Relaxed structures: amorphous Ni70Mg22Si8

A learned potential made each cell by melting and quenching, and DFT then relaxed it at 0 K.

A cell of the glass, with its volume free (22 Mg, 70 Ni and 8 Si atoms), relaxed in r2SCAN:
100
Lattice="10.6849 0 0 0 10.6849 0 0 0 10.6849" pbc="T T T"
Ni 4.329 7.195 0.07
Ni 6.142 0.086 0.164
Ni 6.719 6.405 0.199
Ni 8.836 5.574 0.367
Ni 1.562 9.784 0.548
Mg 10.482 1.758 0.594
Ni 2.161 5.794 0.693
Ni 4.818 5.006 0.823
Ni 8.592 3.242 0.98
Ni 10.012 9.906 0.997
Mg 7.547 8.542 1.083
Ni 3.975 0.469 1.22
Ni 0.096 4.558 1.172
Mg 5.594 2.46 1.321
Mg 10.561 7.35 1.379
Ni 8.114 0.522 1.509
Ni 4.921 9.037 1.507
Ni 2.61 7.972 1.699
Mg 2.566 3.499 1.77
Ni 1.697 0.821 2.189
Ni 5.678 6.827 2.215
Mg 7.185 4.791 2.269
Si 3.561 5.965 2.512
Ni 5.898 0.392 2.645
Ni 0.78 9.286 2.913
Ni 10.121 0.656 2.986
Ni 7.699 2.337 2.955
Ni 10.007 3.107 2.971
Ni 1.363 5.998 3.039
Ni 9.008 9.203 3.02
Ni 9.638 5.356 3.092
Ni 8.039 7.033 3.121
Ni 4.839 4.201 3.171
Ni 3.716 1.786 3.32
Mg 3.336 10.011 3.354
Ni 4.086 7.791 3.683
Mg 6.344 8.841 3.655
Si 1.238 2.319 3.844
Si 5.79 2.183 4.148
Ni 10.193 7.444 4.098
Mg 7.909 0.357 4.334
Ni 2.78 3.762 4.356
Ni 1.368 0.272 4.646
Mg 6.094 6.154 4.706
Ni 3.349 5.948 4.914
Mg 1.762 8.053 4.99
Ni 5.218 10.638 5.038
Ni 10.055 1.744 5.068
Ni 10.128 9.767 5.087
Mg 8.103 3.506 5.2
Mg 0.526 4.951 5.253
Ni 8.635 6.067 5.289
Ni 8.207 8.448 5.28
Ni 5.144 3.905 5.525
Mg 3.752 1.777 6.011
Mg 4.598 8.24 6.149
Ni 2.916 10.062 6.053
Ni 1.392 2.457 6.191
Ni 6.376 1.682 6.32
Si 6.863 9.848 6.548
Ni 8.61 0.793 6.637
Ni 2.997 4.308 6.605
Ni 0.364 0.222 6.938
Ni 6.923 5.039 6.905
Ni 4.653 5.884 6.896
Mg 10.203 7.542 6.919
Ni 2.135 6.496 7.064
Ni 7.236 7.36 7.129
Si 9.968 2.671 7.175
Ni 9.351 4.887 7.234
Ni 4.865 10.445 7.48
Ni 0.95 4.258 7.771
Ni 1.777 8.842 7.79
Ni 8.704 9.378 7.797
Ni 7.84 2.895 8.013
Ni 2.597 0.499 8.054
Mg 5.34 3.426 8.056
Ni 2.895 2.805 8.306
Ni 6.914 0.571 8.445
Ni 3.827 7.61 8.416
Ni 0.793 1.981 8.687
Ni 9.373 1.05 8.847
Si 7.951 5.243 8.944
Ni 5.74 6.018 8.907
Mg 3.184 5.355 9.096
Mg 6.199 8.67 9.12
Si 0.699 10.425 9.169
Ni 4.698 1.251 9.34
Ni 8.421 7.406 9.334
Mg 0.149 6.009 9.401
Ni 9.696 3.642 9.501
Ni 10.378 8.588 9.67
Mg 3.688 9.638 9.855
Ni 1.979 7.726 9.981
Ni 8.363 10.018 10.038
Ni 1.467 3.764 10.116
Si 7.671 1.787 10.196
Ni 6.676 3.924 10.232
Ni 4.008 3.335 10.261
Mg 2.417 1.438 10.459

A cell of the glass, with its volume free (22 Mg, 70 Ni and 8 Si atoms), relaxed in r2SCAN:
100
Lattice="10.692 0 0 0 10.692 0 0 0 10.692" pbc="T T T"
Mg 1.638 7.715 0.059
Si 6.261 8.336 0.075
Ni 7.831 6.608 0.325
Ni 9.427 4.7 0.446
Ni 7.025 2.536 0.518
Si 4.109 10.361 0.544
Ni 5.143 4.372 0.553
Ni 1.213 5.406 0.68
Ni 8.364 0.764 0.897
Ni 2.432 1.103 1.209
Mg 8.649 8.907 1.189
Mg 4.634 2.166 1.281
Mg 0.125 0.138 1.415
Ni 6.297 10.542 1.426
Mg 0.8 3.125 1.522
Ni 10.201 6.873 1.583
Ni 7.397 4.463 1.802
Mg 5.76 6.351 1.815
Ni 2.508 9.407 1.792
Ni 3.011 4.327 1.939
Ni 4.87 8.656 1.926
Mg 3.083 6.812 2.227
Ni 9.119 2.646 2.387
Si 9.553 4.971 2.653
Ni 8.046 6.737 2.766
Ni 4.343 0.196 2.921
Ni 8.559 0.07 3.024
Mg 6.756 1.919 3.175
Ni 2.92 2.24 3.231
Ni 1.049 5.454 3.21
Mg 0.952 8.11 3.387
Si 2.172 0.063 3.619
Mg 4.791 4.25 3.632
Ni 9.176 8.557 3.577
Mg 6.57 9.3 3.64
Ni 0.542 1.932 3.705
Ni 3.503 8.67 3.932
Ni 10.632 10.427 4.125
Ni 5.383 7.132 4.181
Mg 7.387 4.892 4.287
Ni 9.807 6.326 4.549
Ni 9.896 3.846 4.596
Ni 3.288 6.108 4.554
Ni 8.913 1.649 4.699
Ni 4.609 1.97 4.815
Mg 2.072 3.846 4.916
Ni 7.712 7.388 5.123
Ni 6.526 0.549 5.392
Ni 4.234 10.417 5.374
Ni 8.444 9.827 5.457
Ni 2.359 1.256 5.616
Ni 1.279 6.748 5.555
Ni 10.415 8.503 5.572
Ni 1.927 9.543 5.645
Ni 6.721 2.927 5.713
Ni 5.826 8.825 6.03
Ni 0.24 2.265 6.073
Ni 3.586 7.853 6.165
Si 0.002 0.031 6.315
Ni 4.515 3.901 6.275
Ni 8.27 5.279 6.457
Si 8.769 3.167 6.632
Mg 5.601 6.236 6.664
Ni 2.863 5.546 6.81
Ni 8.714 0.989 6.922
Mg 0.252 4.858 7.012
Ni 9.628 6.99 7.046
Si 7.692 8.196 7.187
Mg 5.154 1.615 7.311
Ni 7.049 10.3 7.558
Ni 9.634 9.294 7.689
Mg 2.362 2.921 7.845
Ni 6.525 4.186 7.843
Mg 1.329 8.12 7.822
Ni 1.412 0.45 7.948
Mg 3.747 9.795 7.968
Ni 10.272 2.382 8.258
Ni 3.684 7.042 8.437
Ni 7.625 6.374 8.526
Ni 5.807 8.295 8.5
Ni 4.208 4.688 8.598
Ni 7.648 2.265 8.747
Ni 8.959 4.335 8.694
Ni 1.919 5.567 8.99
Mg 9.31 0.359 9.328
Ni 8.076 8.682 9.444
Ni 5.323 2.821 9.494
Mg 10.027 6.585 9.561
Mg 6.265 0.34 9.736
Ni 3.546 1.224 9.655
Ni 0.483 3.958 9.668
Ni 5.63 6.268 9.795
Ni 1.089 1.658 9.993
Ni 10.504 9.069 9.963
Si 7.178 4.509 10.101
Ni 2.006 10.107 10.092
Ni 4.04 8.303 10.335
Ni 2.858 3.522 10.387
Ni 9.476 2.49 10.536
Ni 3.486 5.885 10.669

A cell of the glass, with its volume free (22 Mg, 70 Ni and 8 Si atoms), relaxed in r2SCAN:
100
Lattice="10.6935 0 0 0 10.6935 0 0 0 10.6935" pbc="T T T"
Mg 7.516 10.081 0.002
Ni 10.098 3.661 0.151
Ni 0.957 10.634 0.182
Ni 3.29 2.248 0.339
Mg 5.988 5.164 0.388
Mg 2.67 6.365 0.458
Ni 7.457 7.424 0.606
Ni 2.905 9.053 0.599
Ni 4.796 0.082 0.872
Ni 0.956 2.178 1.055
Si 9.736 7.169 1.12
Ni 9.317 1.137 1.244
Ni 0.41 5.446 1.35
Ni 9.775 9.448 1.295
Mg 7.891 3.246 1.448
Ni 2.591 0.432 1.736
Ni 4.976 3.021 1.777
Ni 2.354 3.94 1.779
Ni 6.662 1.05 1.997
Ni 4.197 5.269 2.132
Ni 8.424 5.587 2.186
Ni 4.043 7.602 2.226
Ni 6.211 9.235 2.175
Mg 1.263 8.425 2.344
Ni 6.171 6.808 2.446
Si 0.376 0.449 2.483
Ni 8.259 8.065 2.763
Si 4.015 9.779 2.823
Si 8.2 10.3 2.814
Mg 10.417 3.575 3.018
Ni 6.249 4.614 3.02
Ni 4.331 1.239 3.288
Ni 1.913 2.106 3.254
Ni 10.202 6.858 3.442
Mg 1.948 5.859 3.49
Ni 8.549 1.66 3.68
Si 6.31 2.472 3.756
Ni 10.11 9.533 3.947
Ni 1.858 10.229 4.031
Mg 3.729 3.638 4.116
Ni 3.158 8.251 4.218
Ni 6.43 0.225 4.283
Ni 8.12 3.903 4.298
Ni 4.511 6.094 4.308
Mg 7.709 6.302 4.498
Ni 0.119 1.225 4.633
Mg 5.672 8.289 4.6
Ni 1.056 7.893 5.001
Ni 7.918 9.166 4.95
Ni 1.322 3.454 5.177
Ni 4.229 10.232 5.161
Ni 5.869 4.175 5.344
Mg 2.553 1.303 5.625
Ni 5.036 1.818 5.572
Ni 9.656 2.889 5.739
Mg 10.383 5.372 5.661
Ni 8.693 0.491 5.76
Ni 2.626 5.324 5.842
Ni 9.652 7.877 5.82
Ni 0.097 10.154 6.227
Ni 3.405 7.391 6.295
Ni 2.294 9.411 6.367
Mg 7.368 2.431 6.51
Ni 5.406 6.154 6.539
Ni 7.354 7.449 6.534
Ni 6.197 10.685 6.632
Ni 7.736 4.988 6.75
Ni 3.648 3.449 6.87
Ni 0.797 2.156 7.065
Ni 1.231 6.787 7.15
Ni 3.764 0.243 7.502
Mg 5.202 8.612 7.461
Si 9.708 1.026 7.737
Si 5.683 4.21 7.659
Ni 1.486 4.306 7.682
Ni 9.323 6.624 7.74
Mg 8.339 9.319 7.654
Ni 5.334 1.949 7.978
Ni 0.123 8.615 8.067
Ni 1.33 0.086 8.227
Mg 9.637 3.904 8.228
Mg 3.487 5.799 8.31
Ni 7.489 0.786 8.439
Si 2.676 2.228 8.613
Mg 6.995 6.515 8.809
Mg 2.6 8.608 8.776
Ni 7.232 3.803 9.2
Ni 5.415 10.474 9.153
Ni 0.45 1.976 9.446
Ni 4.318 3.726 9.45
Mg 0.406 6.03 9.445
Ni 9.797 10.378 9.561
Ni 9.167 7.975 9.745
Ni 3.147 0.278 9.838
Ni 8.759 2.016 9.838
Ni 1.793 3.938 10.138
Mg 5.995 1.957 10.377
Ni 8.718 5.513 10.389
Ni 0.692 8.303 10.514
Mg 5.164 8.267 10.635

A cell of the glass, with its volume free (22 Mg, 70 Ni and 8 Si atoms), relaxed in r2SCAN:
100
Lattice="10.6899 0 0 0 10.6899 0 0 0 10.6899" pbc="T T T"
Ni 1.804 1.531 0.032
Ni 2.331 9.886 0.123
Mg 4.535 0.846 0.201
Si 0.074 6.055 0.171
Ni 0.798 3.923 0.287
Ni 5.227 3.278 0.605
Ni 0.096 10.574 0.731
Mg 6.502 5.578 0.81
Ni 8.944 9.149 1.132
Mg 3.59 5.358 1.203
Ni 4.612 9.269 1.18
Ni 6.795 10.368 1.202
Ni 8.779 0.9 1.395
Mg 8.455 3.545 1.434
Ni 6.943 7.937 1.355
Ni 2.562 3.142 1.627
Ni 2.622 7.91 1.645
Ni 8.889 6.189 1.813
Ni 6.647 1.974 2.019
Ni 1.306 5.677 1.982
Ni 3.009 0.778 2.213
Mg 0.421 1.771 2.193
Si 1.603 9.821 2.336
Ni 4.868 7.235 2.432
Mg 0.069 7.74 2.433
Ni 4.438 2.675 2.91
Ni 5.292 0.382 2.995
Si 6.157 8.966 3.228
Ni 10.155 10.274 3.172
Ni 8.517 8.483 3.272
Ni 7.625 0.046 3.417
Mg 10.61 4.176 3.362
Ni 6.986 6.683 3.445
Ni 8.818 2.097 3.504
Ni 2.606 4.543 3.59
Ni 2.99 6.753 3.644
Ni 3.799 9.327 3.621
Mg 5.25 4.932 3.736
Ni 8.002 4.458 3.842
Ni 2.12 2.387 3.879
Si 9.137 6.481 4.275
Ni 1.656 8.466 4.251
Ni 1.688 0.109 4.407
Si 3.782 1.032 4.541
Mg 6.395 2.385 4.618
Ni 0.781 6.153 4.724
Ni 0.039 1.832 4.858
Ni 10.172 8.383 5.054
Mg 5.008 7.366 5.222
Ni 3.886 3.364 5.265
Ni 7.376 8.432 5.328
Mg 9.012 10.53 5.496
Mg 5.962 10.426 5.611
Ni 1.378 3.828 5.683
Ni 3.116 5.591 5.696
Ni 7.465 6.037 5.77
Ni 8.552 2.197 5.883
Mg 9.534 4.33 5.978
Ni 2.208 1.715 6.234
Mg 3.214 9.578 6.353
Ni 1.337 7.774 6.51
Ni 4.576 1.647 6.634
Ni 9.805 6.646 6.646
Ni 0.723 10.549 6.612
Mg 5.834 4.324 7.015
Ni 0 2.266 7.141
Si 1.338 5.568 7.081
Ni 6.829 1.672 7.338
Ni 3.239 3.947 7.541
Ni 7.755 7.649 7.506
Ni 5.576 8.53 7.45
Ni 7.471 9.978 7.662
Mg 9.91 8.938 7.835
Ni 9.122 0.837 7.88
Mg 3.701 6.805 7.914
Ni 8.167 5.418 8.018
Ni 8.53 3.13 8.129
Ni 5.315 0.114 8.256
Ni 10.526 4.506 8.357
Mg 2.87 0.768 8.498
Ni 1.744 9.012 8.48
Ni 1.486 2.867 8.726
Ni 0.486 6.874 8.742
Ni 6.206 6.512 8.821
Ni 4.975 2.531 8.852
Ni 0.464 0.204 9.08
Ni 3.986 9.124 9.237
Ni 2.125 5.262 9.425
Ni 6.815 4.066 9.49
Ni 4.62 4.917 9.53
Mg 6.45 9.038 9.813
Mg 7.154 1.51 9.936
Mg 8.608 7.283 9.946
Ni 8.888 10.308 9.866
Mg 9.977 2.184 9.996
Si 3.182 3.276 10.115
Ni 9.046 4.775 10.141
Si 2.335 7.539 10.138
Ni 0.22 8.455 10.504
Ni 4.587 7.214 10.57

A cell of the glass, with its volume free (22 Mg, 70 Ni and 8 Si atoms), relaxed in r2SCAN:
100
Lattice="10.6878 0 0 0 10.6878 0 0 0 10.6878" pbc="T T T"
Ni 9.892 0.963 0.152
Si 8.245 8.102 0.22
Ni 8.596 5.874 0.346
Ni 7.77 1.84 0.388
Ni 2.881 2.371 0.428
Ni 6.27 6.919 0.435
Ni 2.037 6.49 0.549
Ni 10.541 7.57 0.713
Ni 3.981 0.39 0.836
Ni 5.155 9.025 0.799
Ni 5.535 2.636 0.918
Ni 8.032 10.126 0.971
Ni 0.534 2.472 1.3
Ni 0.075 5.293 1.468
Mg 2.656 8.848 1.537
Ni 6.594 5.22 1.949
Mg 4.146 6.62 1.997
Mg 8.724 3.724 2.066
Mg 10.46 9.935 2.051
Ni 2.048 0.734 2.213
Mg 6.152 0.388 2.312
Mg 2.16 4.027 2.424
Ni 8.743 1.211 2.611
Mg 6.537 8.03 2.624
Ni 4.028 1.963 2.746
Ni 4.665 4.24 2.717
Mg 9.161 7.015 2.745
Mg 1.301 6.929 3.283
Ni 3.958 10.267 3.292
Ni 8.195 9.705 3.395
Mg 6.408 2.869 3.642
Mg 0.308 2.076 3.679
Ni 10.457 4.76 3.753
Ni 1.735 9.708 3.873
Ni 5.459 6.282 4.06
Ni 3.472 8.054 4.15
Ni 3.275 5.315 4.31
Ni 10.227 9.001 4.434
Ni 2.506 1.189 4.505
Mg 7.79 5.292 4.573
Ni 8.712 2.754 4.675
Si 9.381 0.377 4.842
Ni 7.185 0.686 4.763
Si 3.664 3.089 4.824
Ni 4.903 1.092 4.942
Ni 8.073 7.933 4.979
Mg 5.777 9.125 5.044
Ni 1.435 3.781 5.145
Ni 10.218 6.797 5.171
Ni 5.254 4.481 5.701
Ni 1.396 8.346 5.781
Ni 0.727 0.052 5.855
Ni 1.687 6.037 5.885
Si 4 6.757 5.909
Ni 9.822 4.65 6.013
Ni 10.47 2.208 6.179
Ni 6.549 2.493 6.248
Ni 6.308 6.751 6.238
Mg 3.262 10.111 6.273
Ni 2.035 2.054 6.678
Ni 3.159 4.387 6.754
Ni 8.485 0.873 6.868
Ni 8.632 6.615 6.874
Si 8.591 3.109 7.047
Ni 7.157 4.717 7.024
Mg 9.822 9.094 7.001
Ni 4.335 2.135 7.11
Ni 7.39 8.613 7.306
Mg 5.979 0.131 7.368
Ni 5.065 8.299 7.513
Ni 0.321 6.844 7.57
Ni 2.786 7.674 7.652
Mg 0.701 4.167 7.786
Ni 4.517 5.948 7.94
Ni 1.444 9.54 8.093
Ni 0.096 0.763 8.235
Ni 5.36 3.852 8.311
Ni 2.63 1.021 8.64
Ni 8.962 4.876 8.579
Ni 6.846 2.101 8.708
Ni 2.931 3.349 8.835
Ni 2.36 5.745 8.898
Mg 6.808 6.321 8.854
Ni 9.162 2.325 8.988
Ni 9.137 7.459 8.994
Mg 8.257 10.526 9.117
Mg 3.922 9.658 9.281
Si 4.616 1.935 9.549
Si 1.276 7.797 9.493
Ni 6.436 8.773 9.513
Si 0.866 2.299 9.706
Ni 0.059 5.853 9.784
Ni 4.078 7.267 9.988
Ni 10.256 9.393 9.954
Ni 6.032 0.366 10.329
Ni 7.238 4.043 10.272
Ni 9.836 3.784 10.549
Mg 1.541 10.682 10.548
Ni 1.542 4.252 10.575
Mg 4.395 4.728 10.572

A cell of the glass, with its volume free (22 Mg, 70 Ni and 8 Si atoms), relaxed in r2SCAN:
100
Lattice="10.6799 0 0 0 10.6799 0 0 0 10.6799" pbc="T T T"
Ni 8.866 0.765 0.125
Ni 2.483 7.922 0.116
Ni 3.533 5.091 0.304
Mg 8.364 7.492 0.299
Mg 6.035 1.151 0.409
Ni 4.469 9.605 0.377
Ni 6.15 3.793 0.788
Ni 3.828 2.842 1.028
Ni 1.852 1.53 1.117
Ni 4.413 7.132 1.069
Ni 8.52 4.717 1.207
Mg 0.234 8.207 1.164
Ni 0.109 10.647 1.239
Ni 10.161 2.495 1.316
Ni 10.512 5.846 1.28
Ni 6.562 6.143 1.297
Si 2.452 9.908 1.381
Mg 6.325 8.724 1.612
Mg 1.482 3.957 1.743
Ni 8.483 9.9 1.802
Ni 3.986 0.734 2.017
Ni 2.261 6.426 2.038
Mg 7.853 2.265 2.344
Mg 4.047 4.682 2.698
Ni 5.357 2.492 2.795
Ni 6.188 0.176 2.898
Ni 4.18 9.163 2.928
Ni 6.993 4.653 2.97
Ni 1.828 8.573 3.049
Si 10.074 0.923 3.052
Mg 8.411 7.093 3.118
Ni 1.685 0.337 3.308
Mg 9.734 4.349 3.41
Ni 0.343 6.757 3.43
Ni 10.138 9.205 3.408
Mg 5.164 6.88 3.534
Ni 3.033 2.5 3.624
Ni 8.263 0.011 4.107
Ni 0.696 2.451 4.128
Ni 6.701 8.893 4.104
Ni 1.497 4.845 4.182
Ni 4.32 0.402 4.378
Ni 2.754 6.964 4.543
Ni 6.674 1.799 4.55
Ni 5.605 4.029 4.585
Ni 9.087 2.129 4.799
Si 2.679 9.567 4.953
Ni 7.85 4.349 5.186
Ni 0.764 8.247 5.204
Ni 3.541 4.666 5.301
Ni 4.703 8.639 5.383
Mg 10.643 10.577 5.434
Ni 8.724 8.769 5.497
Ni 2.205 1.079 5.581
Mg 9.641 6.409 5.622
Mg 6.75 6.814 5.704
Mg 4.402 2.296 5.921
Si 1.799 3.369 5.959
Ni 10.162 3.961 6.038
Mg 6.44 10.382 6.194
Ni 4.275 6.447 6.513
Mg 7.453 2.339 6.748
Mg 1.549 6.059 6.731
Ni 0.195 1.874 6.873
Ni 5.586 4.328 6.868
Ni 2.658 8.307 6.858
Ni 3.891 10.574 6.975
Ni 10.451 8.326 7.307
Si 7.864 4.898 7.373
Si 5.01 8.288 7.632
Ni 1.443 10.449 7.639
Ni 3.256 4.402 7.737
Ni 2.548 2.039 7.783
Mg 9.211 10.671 7.794
Ni 9.915 5.506 7.991
Ni 5.273 1.736 8.12
Ni 0.888 3.833 8.075
Ni 6.132 6.239 8.084
Mg 8.075 7.944 8.166
Ni 9.186 3.186 8.275
Si 1.355 8.304 8.824
Ni 5.665 10.174 8.763
Ni 6.699 3.578 8.888
Ni 3.768 6.684 8.924
Ni 7.412 1.224 8.989
Ni 3.447 9.188 8.966
Mg 0.27 1.649 9.55
Ni 4.497 3.471 9.509
Ni 8.02 5.426 9.633
Ni 10.279 7.055 9.569
Mg 3.48 0.955 9.802
Mg 1.554 5.685 9.802
Ni 5.819 7.919 9.84
Ni 9.856 9.419 9.877
Ni 2.194 3.255 9.981
Si 5.54 5.537 10.085
Ni 1.478 10.133 10.086
Ni 10.216 4.264 10.188
Ni 7.455 9.729 10.154
Ni 8.241 2.911 10.487
